Relaxed structures from a DFT study of the 180° domain wall on (10-10) in wurtzite Al0.583Ga0.417N

They can include metastable forms and reference structures, such as a clean host or a free molecule. Learned potentials proposed many of the starting structures, and made any amorphous part.

The alloy with the wall at one place (Al63Ga45N108), relaxed in r2SCAN+rVV10:
216
Lattice="10.1319 0 0.0055 0 9.3969 -0.0004 0.0127 1.5668 24.4899" pbc="T T T"
N 2.747 2.229 0.927
Al 4.749 5.41 0.944
N 7.801 5.402 0.925
N 7.864 8.489 0.932
Al 9.796 2.25 0.977
Ga 4.737 2.254 0.965
N 7.881 2.288 0.996
N 2.834 5.396 0.962
Ga 9.787 5.395 0.958
Al 4.737 8.518 0.956
Al 9.777 8.535 0.963
N 2.824 8.557 0.984
N 0.268 0.686 1.834
Al 2.168 0.694 1.818
Ga 7.25 0.679 1.833
Ga 2.169 3.824 1.826
Al 7.258 3.847 1.818
N 5.37 3.864 1.804
Ga 2.175 6.966 1.835
N 5.359 6.963 1.794
Al 7.25 6.957 1.816
N 5.315 0.655 1.856
N 0.231 3.798 1.855
N 0.233 6.998 1.851
N 2.811 0.695 3.604
Al 4.708 0.683 3.639
Al 9.78 0.691 3.643
Ga 4.717 3.842 3.642
N 7.87 3.878 3.617
Ga 4.728 6.963 3.64
N 7.855 6.957 3.625
Al 9.759 6.961 3.648
N 7.899 0.652 3.662
Al 9.766 3.834 3.651
N 2.777 3.866 3.671
N 2.786 6.926 3.679
N 5.312 2.226 4.515
N 0.201 2.263 4.534
Ga 2.158 2.26 4.549
Ga 7.263 2.264 4.531
N 0.271 5.398 4.496
Al 7.26 5.408 4.536
N 0.205 8.524 4.537
Al 7.271 8.512 4.543
N 5.37 8.561 4.529
Al 2.169 5.397 4.567
N 5.368 5.4 4.594
Ga 2.158 8.528 4.556
Ga 4.688 2.266 6.348
N 7.84 5.436 6.332
N 7.876 8.481 6.338
Al 9.777 8.527 6.349
N 2.74 2.259 6.404
N 7.911 2.267 6.358
Al 9.798 2.261 6.357
N 2.788 5.395 6.362
Al 4.702 5.405 6.357
Ga 9.785 5.398 6.354
N 2.764 8.532 6.402
Ga 4.711 8.515 6.353
N 0.261 0.689 7.216
N 5.303 3.865 7.242
N 0.304 7 7.231
Al 2.159 0.692 7.275
N 5.326 0.699 7.262
Ga 7.263 0.685 7.263
N 0.274 3.797 7.273
Al 2.172 3.839 7.265
Ga 7.249 3.84 7.26
N 5.332 6.921 7.286
Al 2.194 6.956 7.268
Al 7.236 6.962 7.252
N 7.834 6.992 9.039
N 2.735 0.699 9.078
Ga 4.7 0.693 9.085
N 7.838 0.691 9.121
Ga 9.786 0.698 9.081
N 2.739 3.831 9.067
Ga 4.691 3.837 9.079
N 7.901 3.808 9.091
Al 9.801 3.826 9.075
N 2.798 6.961 9.066
Al 4.706 6.959 9.071
Ga 9.786 6.965 9.069
N 0.297 5.369 9.949
N 0.268 2.295 9.995
Al 2.156 2.27 9.954
N 5.38 2.269 9.975
Al 7.268 2.269 9.973
Al 2.194 5.402 9.968
N 5.279 5.432 10.011
Ga 7.23 5.4 9.978
N 0.294 8.526 10.02
Al 2.181 8.517 9.958
N 5.351 8.488 9.959
Al 7.244 8.519 9.969
N 2.776 2.297 11.731
N 7.883 8.478 11.75
Ga 4.713 2.273 11.798
N 7.887 2.308 11.762
Al 9.78 2.263 11.794
N 2.802 5.4 11.774
Al 4.703 5.403 11.814
N 7.846 5.398 11.829
Ga 9.785 5.396 11.798
N 2.774 8.49 11.751
Ga 4.714 8.508 11.801
Al 9.777 8.526 11.803
N 0.298 3.792 12.632
Al 2.206 3.835 12.631
Al 2.183 6.951 12.635
Ga 2.186 10.1 12.628
Ga 7.296 10.091 12.643
Al 7.249 3.831 12.652
N 5.33 3.866 12.677
N 5.342 6.926 12.69
N 0.269 6.997 12.672
Al 7.261 6.963 12.662
N 0.183 10.095 12.676
N 5.304 10.091 12.707
N 2.373 3.788 14.503
N 7.342 3.814 14.527
N 2.284 6.963 14.51
N 7.371 7.006 14.544
Ga 0.383 3.809 14.565
Al 5.427 3.815 14.559
Al 0.372 6.985 14.553
Al 5.457 6.972 14.567
Al 0.356 10.086 14.559
N 2.272 10.132 14.565
Al 5.443 10.093 14.579
N 7.353 10.059 14.582
Al 2.928 2.263 15.421
N 4.832 2.254 15.444
Ga 7.979 2.257 15.446
Ga 2.939 5.392 15.399
N 4.879 5.4 15.391
Ga 7.983 5.396 15.409
N 9.92 5.427 15.409
Ga 2.924 8.531 15.408
N 4.869 8.528 15.44
Al 7.992 8.528 15.429
N 9.889 8.529 15.44
N 9.918 2.224 15.476
N 2.287 2.295 17.213
Al 5.453 2.252 17.246
N 2.337 5.36 17.248
Ga 5.462 5.382 17.246
Al 0.367 8.549 17.235
N 2.254 8.531 17.231
Al 5.477 8.546 17.235
N 7.371 8.571 17.219
Al 0.387 2.249 17.26
N 7.349 2.262 17.296
Ga 0.396 5.386 17.251
N 7.405 5.352 17.271
Al 2.91 3.815 18.138
N 4.8 3.781 18.123
Ga 2.926 6.967 18.147
N 4.873 7.007 18.119
Ga 7.991 6.976 18.145
N 9.934 7 18.14
Ga 2.922 10.099 18.14
Al 7.997 3.806 18.155
N 9.893 3.787 18.167
N 4.885 10.089 18.151
Al 7.98 10.097 18.155
N 9.892 10.094 18.153
Al 0.385 3.812 19.949
N 7.407 3.793 19.944
N 2.287 3.853 19.921
Ga 5.459 3.813 19.951
Ga 0.402 6.979 19.979
N 2.352 6.97 20.005
Ga 5.446 6.982 19.972
N 7.394 7.001 19.987
Al 0.361 10.092 19.95
N 2.261 10.06 19.968
Al 5.47 10.084 19.956
N 7.375 10.086 19.955
Al 7.986 2.245 20.85
Ga 2.928 2.261 20.842
N 9.885 2.26 20.825
Al 2.899 5.381 20.849
N 4.788 5.389 20.847
N 4.877 2.213 20.878
Ga 8.017 5.389 20.855
N 9.96 5.353 20.884
Al 2.925 8.54 20.86
Al 7.987 8.548 20.869
N 4.822 8.58 20.895
N 9.878 8.573 20.889
N 7.364 2.224 22.647
N 2.288 5.354 22.646
N 2.252 8.537 22.626
Al 5.466 2.242 22.678
Ga 0.377 2.259 22.674
N 2.309 2.293 22.677
Al 0.396 5.39 22.684
Ga 5.447 5.397 22.676
N 7.377 5.427 22.684
Al 0.364 8.535 22.673
Al 5.474 8.544 22.68
N 7.367 8.531 22.66
Al 2.906 3.829 23.542
N 4.821 3.784 23.514
Ga 7.967 3.823 23.545
Ga 2.897 6.96 23.516
Al 7.971 6.98 23.536
N 9.896 6.96 23.499
Ga 2.911 10.093 23.537
Al 7.969 10.078 23.541
N 9.949 3.86 23.591
N 4.881 7.007 23.556
N 4.908 10.091 23.568
N 9.891 10.062 23.571

The alloy with the wall at one place (Al63Ga45N108), relaxed in r2SCAN+rVV10:
216
Lattice="10.1319 0 -0.0062 0 9.3969 -0.0002 -0.0156 1.5673 24.4896" pbc="T T T"
N 2.794 2.27 0.908
N 7.833 2.302 0.934
Al 9.749 2.284 0.949
N 2.765 8.483 0.92
N 7.805 8.516 0.9
Al 4.706 2.276 0.953
N 2.787 5.428 0.974
Al 4.699 5.39 0.97
N 7.872 5.365 0.962
Al 9.787 5.392 0.951
Al 4.686 8.516 0.951
Ga 9.786 8.505 0.955
N 0.222 0.735 1.8
Ga 2.159 0.692 1.796
N 5.262 0.695 1.782
Ga 7.202 0.699 1.801
N 0.203 3.829 1.837
Ga 2.146 3.828 1.813
N 5.322 3.832 1.825
Al 7.221 3.834 1.812
Al 2.166 6.965 1.829
N 5.263 6.958 1.833
Ga 7.211 6.951 1.826
N 0.27 6.918 1.87
Ga 4.679 0.684 3.638
Ga 9.745 0.688 3.641
N 2.823 3.832 3.633
Al 9.729 3.848 3.625
Al 4.71 3.851 3.627
N 7.835 3.874 3.606
Al 4.691 6.95 3.64
Al 9.753 6.949 3.647
N 2.79 6.997 3.623
N 2.736 0.658 3.653
N 7.804 0.657 3.655
N 7.857 6.957 3.674
N 0.204 2.31 4.522
Ga 2.149 2.268 4.545
N 5.273 2.301 4.519
Ga 7.217 2.28 4.535
N 0.191 5.386 4.548
Ga 2.153 5.401 4.539
N 5.315 5.399 4.538
Al 7.228 5.399 4.542
Al 2.143 8.513 4.534
N 5.342 8.482 4.516
Al 7.231 8.504 4.546
N 0.248 8.484 4.557
Al 4.716 5.391 6.345
N 7.832 5.388 6.344
Al 9.738 5.389 6.343
Ga 4.684 8.505 6.344
N 7.854 8.485 6.334
Al 9.755 8.515 6.34
N 2.736 8.557 6.319
N 2.715 2.264 6.407
Ga 4.671 2.288 6.362
N 7.822 2.31 6.374
Ga 9.765 2.277 6.37
N 2.817 5.362 6.365
Al 2.134 0.683 7.247
N 5.3 0.695 7.247
Ga 7.232 0.691 7.246
N 0.201 6.95 7.217
Al 7.223 6.945 7.236
Ga 2.148 6.958 7.245
N 0.237 0.65 7.268
Al 2.152 3.843 7.256
N 0.255 3.886 7.29
N 5.33 3.871 7.277
Al 7.22 3.85 7.261
N 5.321 6.921 7.27
N 2.738 0.651 9.036
N 2.83 3.834 9.016
N 7.808 6.916 9.036
Ga 4.678 0.701 9.083
N 7.881 0.73 9.08
Al 9.763 0.688 9.063
Al 4.717 3.84 9.07
N 7.836 3.837 9.057
Al 9.731 3.842 9.065
Al 4.695 6.941 9.063
N 2.803 6.996 9.078
Ga 9.747 6.953 9.072
N 0.176 2.271 9.897
Ga 2.162 2.266 9.897
N 5.333 2.298 9.943
Al 7.257 2.276 9.936
Ga 2.187 5.392 9.938
N 5.293 5.397 9.941
Al 7.217 5.381 9.93
Al 2.16 8.522 9.949
N 5.275 8.487 9.926
Ga 7.249 8.525 9.924
N 0.195 5.357 9.982
N 0.239 8.553 9.963
Ga 0.273 2.269 11.844
N 2.241 2.268 11.819
Al 5.422 2.274 11.821
N 7.349 2.266 11.832
Al 5.389 5.393 11.826
N 7.307 5.358 11.811
N 2.251 8.491 11.831
Al 0.326 5.395 11.858
N 2.235 5.422 11.874
Al 0.328 8.519 11.851
Ga 5.367 8.513 11.857
N 7.347 8.556 11.86
Ga 2.874 3.827 12.721
N 4.817 3.824 12.67
Al 7.93 3.83 12.701
N 9.818 3.873 12.737
N 4.756 6.91 12.738
Ga 7.947 6.943 12.701
Al 2.861 6.959 12.716
N 9.888 6.959 12.716
N 9.833 10.05 12.733
Ga 2.856 10.093 12.711
N 4.791 10.143 12.687
Al 7.945 10.108 12.702
Al 0.31 3.832 14.532
Ga 5.425 3.828 14.521
N 7.377 3.831 14.517
Al 5.405 6.947 14.516
N 7.298 6.917 14.54
Al 0.332 6.955 14.529
N 2.217 6.959 14.493
Al 0.324 10.095 14.53
Ga 5.415 10.109 14.527
N 7.361 10.137 14.502
N 2.207 3.788 14.555
N 2.216 10.136 14.553
Al 2.854 2.266 15.446
Al 7.939 2.276 15.426
N 9.831 2.26 15.385
Ga 2.846 5.389 15.441
N 4.79 5.42 15.408
Al 7.95 5.385 15.424
N 9.858 5.4 15.422
Ga 2.85 8.529 15.436
N 4.798 8.493 15.386
Ga 7.953 8.524 15.411
N 9.912 8.524 15.426
N 4.752 2.273 15.465
Ga 0.346 2.267 17.23
Al 5.388 2.271 17.242
N 7.297 2.298 17.21
Al 0.333 5.393 17.227
Ga 5.403 5.383 17.242
N 7.351 5.36 17.212
Al 0.355 8.524 17.235
Ga 5.383 8.531 17.233
N 7.321 8.527 17.236
N 2.296 2.269 17.25
N 2.232 5.387 17.294
N 2.248 8.527 17.294
Al 7.918 3.826 18.135
N 9.814 3.863 18.113
Ga 7.955 6.949 18.145
N 4.736 6.956 18.143
N 9.901 6.96 18.098
N 4.749 10.132 18.121
Ga 7.947 10.109 18.139
Al 2.874 3.826 18.152
N 4.772 3.793 18.167
Al 2.844 6.955 18.161
Al 2.854 10.1 18.154
N 9.897 10.059 18.155
Ga 0.346 3.836 19.946
N 7.292 3.864 19.921
N 2.3 3.824 19.952
Al 5.384 3.824 19.956
Ga 0.343 6.962 19.963
N 2.296 6.957 19.971
Ga 5.394 6.958 19.964
N 7.354 6.962 19.995
Al 0.351 10.086 19.956
N 2.257 10.104 19.956
Ga 5.382 10.105 19.958
N 7.325 10.062 19.97
N 9.871 2.233 20.827
N 4.754 5.357 20.844
Al 7.933 5.384 20.844
Al 2.845 8.537 20.846
Al 7.954 8.528 20.85
Al 2.875 2.263 20.855
N 4.777 2.301 20.893
Ga 7.927 2.276 20.858
Al 2.866 5.386 20.85
N 9.824 5.393 20.897
N 4.727 8.53 20.865
N 9.849 8.562 20.868
N 2.225 5.349 22.635
N 7.341 5.353 22.633
N 2.221 8.572 22.632
N 7.339 8.562 22.631
Ga 0.345 2.269 22.684
N 2.29 2.264 22.661
Al 5.389 2.266 22.691
N 7.286 2.269 22.708
Al 0.331 5.392 22.688
Ga 5.401 5.379 22.677
Al 0.333 8.526 22.669
Ga 5.398 8.54 22.685
Al 2.865 3.824 23.522
Al 7.914 3.825 23.542
Ga 2.817 6.965 23.522
Ga 7.925 6.959 23.517
Al 2.852 10.095 23.528
Al 7.915 10.1 23.521
N 9.826 10.06 23.508
N 4.779 3.799 23.566
N 9.834 3.861 23.558
N 4.808 6.957 23.589
N 9.928 6.965 23.556
N 4.768 10.128 23.563

The alloy with the wall at one place (Al63Ga45N108), relaxed in r2SCAN+rVV10:
216
Lattice="10.1319 0 0 0 9.3969 0 -0.0305 1.5668 24.4897" pbc="T T T"
N 2.793 2.269 0.906
N 7.833 2.302 0.932
N 2.765 8.483 0.918
N 7.805 8.515 0.899
Al 4.705 2.276 0.952
Al 9.748 2.284 0.954
N 2.786 5.428 0.973
Al 4.698 5.389 0.969
N 7.871 5.364 0.96
Al 9.786 5.392 0.956
Al 4.686 8.516 0.95
Ga 9.785 8.504 0.959
N 0.221 0.734 1.798
Ga 2.158 0.691 1.793
N 5.261 0.694 1.781
Ga 7.201 0.699 1.798
N 0.202 3.829 1.835
Ga 2.144 3.826 1.81
N 5.321 3.831 1.824
Al 7.219 3.833 1.809
Ga 7.209 6.95 1.823
Al 2.165 6.964 1.826
N 5.262 6.957 1.832
N 0.269 6.918 1.868
Ga 4.679 0.683 3.639
Ga 9.746 0.687 3.646
N 2.821 3.83 3.63
Al 9.728 3.848 3.63
Al 4.708 3.85 3.627
N 7.833 3.874 3.604
Al 4.69 6.949 3.64
N 2.788 6.996 3.622
N 2.735 0.658 3.651
N 7.803 0.657 3.653
Al 9.752 6.949 3.652
N 7.856 6.955 3.672
N 0.203 2.308 4.517
Ga 2.146 2.267 4.54
N 5.269 2.301 4.52
Ga 7.21 2.28 4.526
N 0.188 5.387 4.546
Ga 2.147 5.399 4.53
N 5.312 5.398 4.537
Al 7.222 5.399 4.537
Al 2.14 8.514 4.528
N 5.341 8.481 4.513
Al 7.228 8.502 4.538
N 0.246 8.483 4.557
N 7.832 5.387 6.342
Ga 4.684 8.504 6.348
N 7.861 8.482 6.326
N 2.743 8.559 6.313
N 2.719 2.266 6.407
Ga 4.664 2.288 6.371
N 7.826 2.311 6.367
Ga 9.758 2.275 6.375
N 2.822 5.355 6.359
Al 4.711 5.39 6.351
Al 9.726 5.392 6.351
Al 9.752 8.514 6.353
N 0.228 0.653 7.238
Al 2.148 0.685 7.226
N 5.286 0.694 7.22
Ga 7.258 0.688 7.207
Al 2.145 3.844 7.227
Al 7.231 3.849 7.235
N 0.231 3.884 7.246
N 0.182 6.948 7.2
N 5.321 6.921 7.237
Al 7.244 6.945 7.219
Ga 2.173 6.954 7.203
N 5.317 3.87 7.253
Al 0.326 0.696 9.126
N 2.249 0.658 9.108
Ga 5.377 0.693 9.147
N 7.353 0.728 9.14
Al 0.312 3.838 9.131
N 2.226 3.84 9.099
Al 5.421 3.844 9.131
N 7.34 3.831 9.121
Ga 0.3 6.95 9.143
Al 5.403 6.946 9.119
N 7.328 6.926 9.111
N 2.275 6.988 9.129
N 9.832 2.264 9.947
Ga 2.874 2.263 9.972
N 4.816 2.312 10.018
Al 7.943 2.279 9.988
Ga 2.888 5.396 9.998
N 4.838 5.394 10.007
Al 7.927 5.381 9.995
N 9.819 5.356 10.042
Al 2.858 8.526 9.995
N 4.748 8.478 9.981
Ga 7.949 8.523 9.997
N 9.884 8.562 10.039
Ga 0.311 2.265 11.81
N 2.242 2.265 11.799
Al 5.438 2.276 11.801
N 7.346 2.266 11.802
Al 0.331 5.393 11.825
N 2.224 5.422 11.83
Al 5.412 5.393 11.809
N 7.307 5.357 11.788
Al 0.351 8.521 11.831
N 2.252 8.49 11.795
Ga 5.397 8.508 11.818
N 7.336 8.555 11.842
Ga 2.873 3.832 12.725
N 4.828 3.825 12.672
Al 7.933 3.827 12.707
N 9.83 3.867 12.735
N 4.766 6.911 12.732
Ga 7.949 6.942 12.713
Al 2.858 6.955 12.714
N 9.9 6.959 12.718
Ga 2.863 10.089 12.718
N 4.808 10.138 12.68
Al 7.946 10.108 12.708
N 9.844 10.053 12.735
Al 0.312 3.83 14.524
Ga 5.425 3.827 14.519
N 7.381 3.829 14.517
Al 5.404 6.947 14.509
N 7.3 6.916 14.543
Al 0.335 6.954 14.523
N 2.22 6.957 14.488
Al 0.326 10.096 14.524
Ga 5.417 10.106 14.52
N 7.365 10.137 14.502
N 2.211 3.788 14.553
N 2.221 10.133 14.552
Al 2.859 2.265 15.445
Al 7.943 2.275 15.427
N 9.835 2.26 15.391
Ga 2.851 5.389 15.441
N 4.794 5.42 15.408
Al 7.954 5.384 15.425
N 9.861 5.399 15.426
Ga 2.855 8.527 15.436
N 4.801 8.492 15.386
Ga 7.958 8.524 15.413
N 9.916 8.523 15.43
N 4.755 2.271 15.464
Ga 0.349 2.266 17.228
N 2.299 2.268 17.248
Al 5.39 2.27 17.24
N 7.3 2.297 17.21
Al 0.335 5.392 17.224
Ga 5.405 5.383 17.241
N 7.353 5.359 17.212
Al 0.357 8.523 17.233
Ga 5.386 8.53 17.232
N 7.323 8.526 17.235
N 2.235 5.386 17.293
N 2.251 8.526 17.292
Al 7.921 3.825 18.135
N 9.816 3.862 18.118
Ga 7.958 6.948 18.145
N 4.738 6.955 18.142
N 9.903 6.959 18.102
N 4.751 10.131 18.12
Ga 7.949 10.108 18.139
Al 2.877 3.825 18.151
N 4.774 3.792 18.166
Al 2.846 6.954 18.16
Al 2.856 10.1 18.153
N 9.9 10.058 18.159
Ga 0.348 3.835 19.945
N 7.293 3.863 19.92
N 2.301 3.823 19.951
Al 5.386 3.823 19.955
Ga 0.344 6.961 19.962
N 2.297 6.956 19.97
Ga 5.395 6.957 19.963
N 7.356 6.961 19.994
Al 0.353 10.085 19.955
N 2.258 10.103 19.955
Ga 5.383 10.104 19.957
N 7.326 10.061 19.97
N 9.872 2.232 20.832
Al 2.867 5.386 20.849
N 4.755 5.356 20.843
Al 7.934 5.383 20.843
Al 2.846 8.537 20.845
Al 7.956 8.527 20.849
Al 2.876 2.262 20.853
N 4.778 2.301 20.892
Ga 7.928 2.275 20.858
N 9.825 5.392 20.902
N 4.728 8.529 20.864
N 9.85 8.561 20.872
N 2.226 5.349 22.634
N 7.342 5.353 22.631
N 2.222 8.572 22.631
N 7.339 8.561 22.63
Ga 0.345 2.269 22.683
N 2.29 2.263 22.66
Al 5.389 2.266 22.691
N 7.286 2.269 22.706
Al 0.332 5.391 22.687
Ga 5.402 5.379 22.676
Al 0.333 8.525 22.668
Ga 5.398 8.539 22.684
Al 2.866 3.823 23.52
Al 7.914 3.824 23.54
Ga 2.817 6.964 23.52
Ga 7.925 6.958 23.515
Al 2.852 10.095 23.527
Al 7.915 10.1 23.52
N 9.826 10.059 23.512
N 4.779 3.798 23.565
N 9.834 3.86 23.563
N 4.808 6.956 23.588
N 9.928 6.965 23.561
N 4.768 10.127 23.562

The alloy with the wall at one place (Al63Ga45N108), relaxed in r2SCAN+rVV10:
216
Lattice="10.1319 0 0 0 9.3969 0 -0.0305 1.5668 24.4897" pbc="T T T"
N 2.804 2.271 0.912
N 7.843 2.304 0.936
N 2.775 8.485 0.924
N 7.815 8.517 0.903
Al 4.716 2.277 0.956
Al 9.758 2.286 0.958
N 2.797 5.43 0.978
Al 4.709 5.391 0.973
N 7.881 5.366 0.965
Al 9.797 5.394 0.96
Al 4.696 8.517 0.954
Ga 9.795 8.506 0.964
N 0.232 0.736 1.803
Ga 2.169 0.693 1.8
N 5.272 0.696 1.786
Ga 7.212 0.701 1.804
N 0.213 3.83 1.84
Ga 2.156 3.829 1.817
N 5.332 3.833 1.828
Al 7.231 3.835 1.815
Al 2.176 6.966 1.833
N 5.273 6.959 1.836
Ga 7.221 6.952 1.829
N 0.28 6.919 1.873
Ga 4.689 0.685 3.641
Ga 9.755 0.689 3.65
N 2.833 3.833 3.636
Al 9.739 3.849 3.634
Al 4.72 3.853 3.629
N 7.845 3.875 3.609
N 2.8 6.998 3.627
Al 4.7 6.951 3.642
N 2.746 0.66 3.657
N 7.813 0.659 3.657
Al 9.763 6.95 3.657
N 7.867 6.958 3.677
N 0.214 2.311 4.525
N 5.283 2.303 4.522
Ga 7.227 2.281 4.538
Ga 2.164 5.402 4.544
N 5.325 5.401 4.54
Al 7.239 5.401 4.546
Al 2.153 8.515 4.539
N 5.352 8.483 4.518
Ga 2.16 2.269 4.55
N 0.201 5.388 4.552
N 0.258 8.486 4.561
Al 7.242 8.505 4.55
Al 4.725 5.392 6.346
N 7.842 5.39 6.348
Ga 4.692 8.506 6.344
N 7.864 8.486 6.337
Al 9.764 8.517 6.348
N 2.745 8.56 6.324
N 2.725 2.266 6.411
Ga 4.68 2.29 6.363
N 7.831 2.311 6.376
Ga 9.773 2.279 6.377
N 2.826 5.363 6.37
Al 9.748 5.391 6.351
N 5.311 0.696 7.246
Al 7.236 6.947 7.245
N 0.212 6.952 7.221
N 0.245 0.652 7.273
Al 2.144 0.686 7.256
Ga 7.246 0.691 7.255
Al 2.166 3.844 7.268
N 0.266 3.886 7.293
N 5.341 3.874 7.279
Al 7.234 3.852 7.267
N 5.332 6.921 7.272
Ga 2.163 6.959 7.255
N 2.736 0.654 9.046
N 2.831 3.836 9.029
N 7.808 6.921 9.044
Ga 4.685 0.701 9.072
N 7.883 0.733 9.088
Al 9.776 0.691 9.07
Al 4.727 3.846 9.066
N 7.843 3.836 9.06
Al 9.749 3.838 9.068
Al 4.712 6.941 9.061
N 2.809 6.998 9.085
Ga 9.756 6.957 9.074
N 0.211 2.272 9.929
Ga 2.156 2.269 9.946
N 5.297 8.489 9.948
N 5.335 2.301 9.965
Al 7.235 2.278 9.953
N 0.224 5.357 10.001
Ga 2.172 5.396 9.972
N 5.316 5.398 9.976
Al 7.221 5.381 9.959
Al 2.152 8.523 9.969
Ga 7.232 8.529 9.964
N 0.255 8.556 9.996
N 7.87 5.355 11.738
N 2.842 2.265 11.767
Al 4.732 2.276 11.761
N 7.797 2.269 11.76
Ga 9.739 2.266 11.79
N 2.825 5.43 11.809
Al 4.712 5.394 11.78
Al 9.756 5.395 11.794
N 2.742 8.49 11.765
Ga 4.685 8.512 11.791
Al 9.775 8.522 11.796
N 7.889 8.559 11.798
N 5.332 3.833 12.605
Al 7.248 3.828 12.64
Ga 7.271 6.948 12.637
N 5.335 10.124 12.61
Al 7.249 10.107 12.638
Ga 2.193 3.833 12.667
N 0.204 3.861 12.687
N 5.288 6.922 12.68
N 0.223 6.953 12.652
Al 2.151 6.955 12.654
N 0.2 10.068 12.688
Ga 2.184 10.096 12.659
Ga 5.395 3.832 14.546
N 7.393 3.833 14.523
N 2.22 6.958 14.527
Al 5.419 6.951 14.548
N 7.376 10.135 14.516
Al 0.311 3.828 14.568
N 2.223 3.79 14.606
N 7.331 6.919 14.578
Al 0.317 6.955 14.55
Al 0.324 10.101 14.567
N 2.237 10.136 14.599
Ga 5.389 10.104 14.55
Al 7.946 2.277 15.41
N 9.83 2.262 15.402
Ga 2.857 5.396 15.443
N 4.791 5.426 15.413
Al 7.965 5.378 15.417
N 9.86 5.398 15.434
Ga 2.86 8.523 15.436
N 4.798 8.49 15.393
Ga 7.966 8.534 15.406
N 9.914 8.526 15.437
Al 2.868 2.267 15.455
N 4.755 2.272 15.47
Ga 0.357 2.268 17.241
Al 5.402 2.271 17.249
N 7.307 2.3 17.207
Al 0.344 5.394 17.234
N 7.361 5.359 17.211
Al 0.366 8.524 17.242
Ga 5.396 8.532 17.243
N 7.33 8.529 17.237
N 2.305 2.27 17.261
N 2.241 5.389 17.302
Ga 5.416 5.384 17.25
N 2.258 8.526 17.3
Al 7.927 3.826 18.135
N 9.823 3.865 18.123
Ga 7.963 6.949 18.143
N 4.745 6.956 18.146
N 9.909 6.961 18.107
N 4.758 10.134 18.124
Ga 7.955 10.111 18.138
Al 2.882 3.828 18.157
N 4.781 3.793 18.169
Al 2.852 6.956 18.166
Al 2.862 10.1 18.159
N 9.906 10.059 18.165
N 7.301 3.865 19.923
Ga 0.356 3.837 19.951
N 2.31 3.825 19.958
Al 5.394 3.824 19.959
Ga 0.352 6.963 19.967
N 2.305 6.958 19.977
Ga 5.404 6.958 19.968
N 7.364 6.962 19.996
Al 0.361 10.086 19.961
N 2.266 10.104 19.962
Ga 5.392 10.106 19.962
N 7.335 10.063 19.972
N 9.88 2.234 20.837
N 4.764 5.358 20.847
Al 7.942 5.385 20.846
Al 2.884 2.263 20.859
N 4.786 2.302 20.896
Ga 7.936 2.277 20.861
Al 2.876 5.387 20.855
N 9.833 5.394 20.907
Al 2.854 8.538 20.851
N 4.736 8.531 20.868
Al 7.964 8.529 20.851
N 9.858 8.563 20.877
N 2.235 5.351 22.64
N 7.351 5.354 22.635
N 2.231 8.573 22.637
N 7.348 8.562 22.633
Ga 0.355 2.27 22.688
N 2.299 2.264 22.666
Al 5.398 2.268 22.695
N 7.295 2.27 22.71
Al 0.341 5.393 22.692
Ga 5.411 5.38 22.68
Al 0.342 8.527 22.673
Ga 5.407 8.541 22.689
Al 2.875 3.825 23.526
Al 7.923 3.826 23.544
Ga 2.827 6.966 23.526
Ga 7.935 6.96 23.519
Al 2.861 10.096 23.532
Al 7.925 10.101 23.524
N 9.836 10.061 23.517
N 4.788 3.8 23.569
N 9.843 3.862 23.567
N 4.817 6.958 23.592
N 9.938 6.966 23.565
N 4.777 10.129 23.566
